Relaxed surfaces of Ba3Ca3Au2Si (P-62m)

Miller indices refer to the conventional cell with roughly a = 8.5 Å, c = 4.8 Å. A slab's termination, or an adsorbate's site, needn't be the most stable one. Unless it was free, the lattice is the bulk crystal's, which may come from another functional.

A (0001) slab (6 Au, 9 Ba, 9 Ca and 3 Si atoms), relaxed in r2SCAN with the first 9 atoms held:
27
Lattice="8.3805 0 0 -4.1902 7.2577 0 0 0 28.1878" pbc="T T F"
Ca 2.071 0 12.855
Ca -1.035 1.793 12.855
Au 4.19 2.419 12.855
Au 0 4.838 12.855
Ca 3.155 5.464 12.855
Si 0 0 15.333
Ba 4.931 0 15.333
Ba 1.725 2.988 15.333
Ba -2.465 4.27 15.333
Ca 2.421 0 7.474
Ca -1.211 2.097 7.474
Ca 2.98 5.161 7.474
Au 4.19 2.419 8.188
Au 0 4.838 8.188
Ba 5.049 0 10.285
Ba 1.666 2.885 10.285
Ba -2.524 4.372 10.285
Si 0 0 10.494
Ca 2.121 0 17.818
Ca -1.061 1.837 17.818
Ca 3.13 5.421 17.818
Au 4.19 2.419 17.977
Au 0 4.838 17.977
Si 0 0 19.946
Ba 5.153 0 20.411
Ba 1.614 2.795 20.411
Ba -2.576 4.463 20.411
